Relaxed structures: I4/mmm Bi2O2Te(103) on R3m InGaZnO4(11-20)

3 cells of Bi2O2Te(103) on 2 of InGaZnO4(11-20), with [31-1] along [1-10-1]; the film is strained by −1.6% and −4.0% in the plane and +2.9% along its normal. The learned potential PET-MAD placed the film on the substrate, for up to three pairs of terminations. DFT then relaxed up to 6 Å on each side of the interface, with the rest of the substrate held and the rest of the film rigid, and the same atoms of each slab alone.

The interface (48 Bi, 22 Ga, 22 In, 136 O, 24 Te and 22 Zn atoms), relaxed in r2SCAN+rVV10:
274
Lattice="1.911 8.5737 0 -11.4659 0 0 0 0 53.76" pbc="T T F"
O -7.577 4.18 6.519
O -1.844 4.18 6.519
O -7.63 7.833 6.549
O -1.897 7.833 6.549
O -5.42 2.14 6.629
O 0.313 2.14 6.629
O -9.683 5.733 6.662
O -3.95 5.733 6.662
In -9.531 3.436 6.777
In -3.798 3.436 6.777
Ga -7.837 6.018 6.79
Ga -2.104 6.018 6.79
Zn -11.1 0.28 6.888
Zn -5.367 0.28 6.888
O -8.553 2 8.189
O -2.82 2 8.189
In -6.665 3.05 8.19
In -0.932 3.05 8.19
O -4.706 8.067 8.157
O 1.027 8.067 8.157
Zn -6.638 8.566 8.171
Zn -0.905 8.566 8.171
O -6.696 6.097 8.334
Ga -4.809 6.088 8.271
O -0.963 6.097 8.334
Ga 0.924 6.088 8.271
O -4.853 4.138 8.503
O 0.88 4.138 8.503
O -5.755 1.94 9.919
O -0.022 1.94 9.919
In -9.554 2.963 9.946
In -3.821 2.963 9.946
O -7.678 4.095 9.913
O -1.945 4.095 9.913
O -9.55 6.177 9.928
O -3.817 6.177 9.928
O -7.597 8.072 9.883
O -1.864 8.072 9.883
Zn -9.534 8.552 9.94
Zn -3.801 8.552 9.94
Ga -7.65 6.053 9.951
Ga -1.917 6.053 9.951
Zn -8.599 0.006 11.576
Zn -2.867 0.006 11.576
O -8.599 1.974 11.576
O -2.867 1.974 11.576
In -6.688 3.033 11.576
In -0.956 3.033 11.576
O -10.51 4.107 11.576
O -4.777 4.107 11.576
O -6.688 6.074 11.576
Ga -4.777 6.055 11.576
O -0.956 6.074 11.576
Ga 0.956 6.055 11.576
O -4.777 8.024 11.576
O 0.956 8.024 11.576
Zn -5.733 0.006 13.231
Zn 0 0.006 13.231
O -5.733 1.974 13.231
O 0 1.974 13.231
In -9.555 3.033 13.231
In -3.822 3.033 13.231
O -7.644 4.107 13.231
O -1.911 4.107 13.231
O -9.555 6.074 13.231
Ga -7.644 6.055 13.231
O -3.822 6.074 13.231
Ga -1.911 6.055 13.231
O -7.644 8.024 13.231
O -1.911 8.024 13.231
Zn -8.599 0.006 14.886
Zn -2.867 0.006 14.886
O -8.599 1.974 14.886
O -2.867 1.974 14.886
In -6.688 3.033 14.886
In -0.956 3.033 14.886
O -10.51 4.107 14.886
O -4.777 4.107 14.886
O -6.688 6.074 14.886
Ga -4.777 6.055 14.886
O -0.956 6.074 14.886
Ga 0.956 6.055 14.886
O -4.777 8.024 14.886
O 0.956 8.024 14.886
Zn -5.733 0.006 16.541
Zn 0 0.006 16.541
O -5.733 1.974 16.541
O 0 1.974 16.541
In -9.555 3.033 16.541
In -3.822 3.033 16.541
O -7.644 4.107 16.541
O -1.911 4.107 16.541
O -9.555 6.074 16.541
Ga -7.644 6.055 16.541
O -3.822 6.074 16.541
Ga -1.911 6.055 16.541
O -7.644 8.024 16.541
O -1.911 8.024 16.541
Zn -8.599 0.006 18.196
Zn -2.867 0.006 18.196
O -8.599 1.974 18.196
O -2.867 1.974 18.196
In -6.688 3.033 18.196
In -0.956 3.033 18.196
O -10.51 4.107 18.196
O -4.777 4.107 18.196
O -6.688 6.074 18.196
Ga -4.777 6.055 18.196
O -0.956 6.074 18.196
Ga 0.956 6.055 18.196
O -4.777 8.024 18.196
O 0.956 8.024 18.196
Zn -11.422 0.085 19.751
Zn -5.702 0.084 19.752
O 0.057 2.028 19.818
O -1.893 4.092 19.848
O -9.536 6.014 19.814
Ga -7.647 6.045 19.848
O -1.945 8.002 19.826
O -5.724 2.023 19.868
In -9.528 3.093 19.859
In -3.818 3.066 19.855
O -7.608 4.1 19.877
O -3.826 5.992 19.854
Ga -1.91 6.032 19.851
O -7.629 8.022 19.879
O 0.922 8.054 21.29
O -2.823 1.9 21.424
O -4.755 7.994 21.365
Zn -8.526 0.029 21.489
O -8.543 1.98 21.502
In -0.927 3.029 21.527
Ga -4.79 6.021 21.509
O -6.668 6.054 21.483
O -0.952 6.115 21.5
Ga 0.985 6.098 21.492
Zn -0.936 8.51 21.476
In -6.674 3.087 21.623
O -4.737 4.095 21.609
O -10.49 4.16 21.582
Zn -5.499 0.038 22.715
Zn -9.251 8.509 22.721
O 0.149 1.799 22.875
O -9.368 6.512 22.941
O -5.574 1.884 23.019
O -2.041 4.147 22.981
In -3.699 2.815 23.1
In -9.574 2.96 23.118
Ga -7.59 6.027 23.129
Ga -2.057 6.009 23.118
O -7.815 4.124 23.213
O -4.024 6.251 23.249
O -1.846 7.937 23.203
O -7.308 8.081 23.309
O -6.568 5.98 24.789
O -2.169 5.93 25.056
Bi -4.428 5.329 25.27
O 1.277 5.771 25.425
Bi -6.464 8.278 25.441
Te -2.513 2.181 25.661
Bi -2.399 8.288 25.746
Bi 1.312 7.985 25.786
Te -10.107 2.238 25.855
Te -6.305 2.216 26.06
Bi -8.226 4.954 26.149
Bi -0.595 4.975 26.271
O -4.434 7.129 26.401
O -8.186 7.231 26.577
O -0.569 7.215 26.704
O -0.559 0.006 27.949
O -8.227 0.022 28.047
O -4.389 0.004 28.03
Bi -8.13 2.217 28.647
Bi -4.454 2.306 28.605
Bi -0.57 2.243 28.783
Te -10.099 4.964 28.83
Te -6.283 4.966 28.766
Te -2.501 4.965 28.798
Bi -4.428 7.64 28.793
Bi -8.18 7.702 28.905
Bi -0.592 7.689 28.979
O -10.189 1.296 29.598
O -6.282 1.312 29.595
O -2.425 1.309 29.592
O -8.207 2.72 31.001
O -4.385 2.72 31.001
O -0.563 2.72 31.001
Bi -8.207 4.97 31.685
Bi -4.385 4.97 31.685
Bi -0.563 4.97 31.685
Te -6.296 7.661 31.778
Te -2.474 7.661 31.778
Te 1.347 7.661 31.778
Bi -10.117 1.78 31.872
Bi -6.295 1.78 31.872
Bi -2.473 1.78 31.872
O -10.118 4.029 32.555
O -6.296 4.029 32.555
O -2.474 4.029 32.555
O -8.207 5.403 33.983
O -4.385 5.403 33.983
O -0.563 5.403 33.983
Bi -8.207 7.653 34.667
Bi -4.385 7.653 34.667
Bi -0.563 7.653 34.667
Te -8.207 1.77 34.76
Te -4.385 1.77 34.76
Te -0.563 1.77 34.76
Bi -10.117 4.463 34.854
Bi -6.295 4.463 34.854
Bi -2.473 4.463 34.854
O -6.296 6.712 35.537
O -2.474 6.712 35.537
O 1.348 6.712 35.537
O -8.207 8.085 36.965
O -4.385 8.085 36.965
O -0.563 8.085 36.965
Bi -10.118 1.762 37.649
Bi -6.296 1.762 37.649
Bi -2.474 1.762 37.649
Te -8.207 4.452 37.742
Te -4.385 4.452 37.742
Te -0.563 4.452 37.742
Bi -6.295 7.145 37.836
Bi -2.473 7.145 37.836
Bi 1.349 7.145 37.836
O -8.207 0.821 38.519
O -4.385 0.821 38.519
O -0.563 0.821 38.519
O -10.118 2.194 39.947
O -6.296 2.194 39.947
O -2.474 2.194 39.947
Bi -10.118 4.444 40.631
Bi -6.296 4.444 40.631
Bi -2.474 4.444 40.631
Te -8.207 7.135 40.724
Te -4.385 7.135 40.724
Te -0.563 7.135 40.724
Bi -8.206 1.254 40.818
Bi -4.384 1.254 40.818
Bi -0.562 1.254 40.818
O -8.207 3.503 41.5
O -4.385 3.503 41.5
O -0.563 3.503 41.5
O -10.122 4.933 42.9
O -6.3 4.933 42.9
O -2.478 4.933 42.9
Bi -6.297 7.137 43.49
Bi -2.475 7.137 43.49
Bi 1.347 7.137 43.49
Te -10.121 1.283 43.69
Te -6.299 1.283 43.69
Te -2.477 1.283 43.69
Bi -8.207 3.981 43.883
Bi -4.385 3.981 43.883
Bi -0.563 3.981 43.883
O -8.208 6.265 44.436
O -4.386 6.265 44.436
O -0.564 6.265 44.436
O -6.301 7.579 45.812
O -2.479 7.579 45.812
O 1.343 7.579 45.812
Bi -8.213 1.159 46.436
Bi -4.391 1.159 46.436
Bi -0.569 1.159 46.436
Te -10.128 4.032 46.582
Te -6.306 4.032 46.582
Te -2.485 4.032 46.582
Bi -8.211 6.645 46.657
Bi -4.389 6.645 46.657
Bi -0.567 6.645 46.657
O -10.123 0.296 47.272
O -6.301 0.296 47.272
O -2.479 0.296 47.272

The strained slab of I4/mmm Bi2O2Te(103) alone (48 Bi, 48 O and 24 Te atoms), relaxed in r2SCAN+rVV10:
120
Lattice="1.911 8.5737 0 -11.4659 0 0 0 0 35.84" pbc="T T F"
O -10.112 5.947 6.854
O -6.29 5.947 6.854
O -2.468 5.947 6.855
Bi -6.288 8.214 7.503
Bi -2.466 8.214 7.504
Bi 1.356 8.214 7.504
Te -10.114 2.185 7.61
Te -6.292 2.185 7.609
Te -2.47 2.185 7.61
Bi -8.203 5.114 7.7
Bi -4.381 5.114 7.699
Bi -0.559 5.113 7.7
O -8.201 7.241 8.361
O -4.38 7.241 8.361
O -0.558 7.241 8.361
O -6.291 8.559 9.711
O -2.469 8.559 9.712
O 1.353 8.559 9.711
Bi -8.197 2.271 10.293
Bi -4.375 2.272 10.293
Bi -0.553 2.272 10.293
Te -10.111 4.965 10.442
Te -6.289 4.965 10.442
Te -2.467 4.965 10.442
Bi -8.203 7.691 10.659
Bi -4.381 7.691 10.659
Bi -0.559 7.691 10.658
O -10.112 1.311 11.272
O -6.29 1.311 11.272
O -2.468 1.311 11.272
O -8.201 2.744 12.668
O -4.379 2.744 12.668
O -0.557 2.744 12.668
Bi -8.201 4.994 13.352
Bi -4.379 4.994 13.352
Bi -0.557 4.994 13.352
Te -6.29 7.685 13.445
Te -2.469 7.685 13.445
Te 1.353 7.685 13.445
Bi -10.111 1.804 13.539
Bi -6.289 1.804 13.539
Bi -2.467 1.804 13.539
O -10.112 4.053 14.222
O -6.29 4.053 14.222
O -2.468 4.053 14.222
O -8.201 5.426 15.65
O -4.379 5.426 15.65
O -0.557 5.426 15.65
Bi -8.201 7.676 16.334
Bi -4.379 7.676 16.334
Bi -0.557 7.676 16.334
Te -8.201 1.793 16.427
Te -4.38 1.793 16.427
Te -0.558 1.793 16.427
Bi -10.111 4.486 16.521
Bi -6.289 4.486 16.521
Bi -2.467 4.486 16.521
O -6.29 6.735 17.203
O -2.468 6.735 17.203
O 1.354 6.735 17.203
O -8.201 8.109 18.632
O -4.379 8.109 18.632
O -0.557 8.109 18.632
Bi -10.112 1.785 19.316
Bi -6.29 1.785 19.316
Bi -2.468 1.785 19.316
Te -8.201 4.476 19.409
Te -4.38 4.476 19.409
Te -0.558 4.476 19.409
Bi -6.289 7.169 19.503
Bi -2.467 7.169 19.503
Bi 1.355 7.169 19.503
O -8.201 0.844 20.185
O -4.379 0.844 20.185
O -0.557 0.844 20.185
O -10.112 2.217 21.614
O -6.29 2.217 21.614
O -2.468 2.217 21.614
Bi -10.112 4.467 22.298
Bi -6.29 4.467 22.298
Bi -2.468 4.467 22.298
Te -8.202 7.158 22.391
Te -4.38 7.158 22.391
Te -0.557 7.158 22.391
Bi -8.2 1.277 22.485
Bi -4.378 1.277 22.485
Bi -0.556 1.277 22.485
O -8.201 3.526 23.167
O -4.379 3.526 23.167
O -0.557 3.526 23.167
O -10.116 4.957 24.566
O -6.294 4.957 24.566
O -2.472 4.957 24.566
Bi -6.291 7.161 25.156
Bi -2.469 7.161 25.156
Bi 1.353 7.161 25.156
Te -10.115 1.307 25.357
Te -6.293 1.307 25.357
Te -2.471 1.307 25.357
Bi -8.201 4.005 25.55
Bi -4.379 4.005 25.55
Bi -0.557 4.005 25.55
O -8.202 6.288 26.102
O -4.38 6.288 26.102
O -0.558 6.288 26.102
O -6.295 7.602 27.479
O -2.473 7.602 27.479
O 1.349 7.602 27.479
Bi -8.207 1.183 28.102
Bi -4.385 1.183 28.102
Bi -0.563 1.183 28.102
Te -10.123 4.055 28.248
Te -6.301 4.055 28.248
Te -2.479 4.055 28.248
Bi -8.205 6.668 28.324
Bi -4.383 6.668 28.324
Bi -0.561 6.668 28.324
O -10.117 0.32 28.939
O -6.295 0.32 28.939
O -2.473 0.32 28.939
